Relaxed structures from a DFT study of an ordered monolayer of the phosphonic acid C4H11O3P (R-PO(OH)2 → RPO3H* + H*, R = butyl, H* on a surface anion) on bare wurtzite ZnO(10-10)

They can include metastable forms, forms that only their symmetry keeps from distorting, and reference structures, such as a clean host or a free molecule. Many lattices were held, and may come from another functional. Learned potentials proposed many of the starting structures, and made any amorphous part.

A slab (40 O and 40 Zn atoms), relaxed in rev-vdW-DF2 with the first 40 atoms held:
80
Lattice="3.2257 10.3924 0 -6.4513 5.1962 0 0 0 36" pbc="T T F"
O -1.615 1.972 1
O -4.84 7.168 1
O -1.615 7.168 1
O 1.611 7.168 1
O -1.615 12.364 1
Zn -4.844 5.359 1.344
Zn -1.618 5.359 1.344
Zn 1.607 5.359 1.344
Zn -1.618 10.555 1.344
Zn 1.607 10.555 1.344
Zn -0.001 2.578 1.815
Zn -3.227 7.774 1.815
Zn -0.001 7.774 1.815
Zn -3.227 12.97 1.815
Zn -0.001 12.97 1.815
O -3.231 4.541 1.964
O -0.005 4.541 1.964
O -3.231 9.737 1.964
O -0.005 9.737 1.964
O -3.231 14.933 1.964
O 0.003 1.941 3.765
O -3.223 7.137 3.765
O 0.003 7.137 3.765
O -3.223 12.333 3.765
O 0.003 12.333 3.765
Zn -3.227 5.179 3.878
Zn -0.001 5.179 3.878
Zn -3.227 10.376 3.878
Zn -0.001 10.376 3.878
Zn -3.227 15.572 3.878
Zn -1.61 2.556 4.675
Zn -4.836 7.752 4.675
Zn -1.61 7.752 4.675
Zn 1.616 7.752 4.675
Zn -1.61 12.948 4.675
O -4.839 4.53 4.758
O -1.613 4.53 4.758
O -4.839 9.726 4.758
O -1.613 9.726 4.758
O 1.612 9.726 4.758
O -1.614 1.932 6.587
O -4.84 7.127 6.587
O -1.614 7.127 6.587
O 1.612 7.128 6.587
O -1.614 12.325 6.587
Zn -4.84 5.139 6.674
Zn -1.616 5.139 6.674
Zn -4.841 10.336 6.674
Zn -1.615 10.337 6.674
Zn 1.61 10.336 6.674
Zn -0.001 2.561 7.518
Zn -3.227 7.759 7.516
Zn -0.001 7.759 7.517
Zn -3.227 12.955 7.519
Zn -0.001 12.952 7.52
O -3.228 4.535 7.633
O -0.002 4.536 7.631
O -3.228 9.733 7.631
O -0.002 9.734 7.633
O -3.228 14.929 7.632
O -3.231 7.125 9.449
O -0.004 7.124 9.449
O -0.006 1.929 9.453
O -3.229 12.319 9.451
O -0.004 12.32 9.454
Zn -3.231 5.151 9.605
Zn -0.004 5.15 9.604
Zn -3.229 10.345 9.605
Zn -0.005 10.346 9.609
Zn -3.231 15.543 9.606
Zn -1.618 2.741 10.136
Zn -4.844 7.935 10.134
Zn -1.618 7.934 10.133
Zn 1.609 7.934 10.132
Zn -1.618 13.132 10.136
O -4.843 4.565 10.481
O -1.617 4.567 10.481
O -4.843 9.761 10.48
O -1.618 9.759 10.483
O 1.609 9.759 10.482
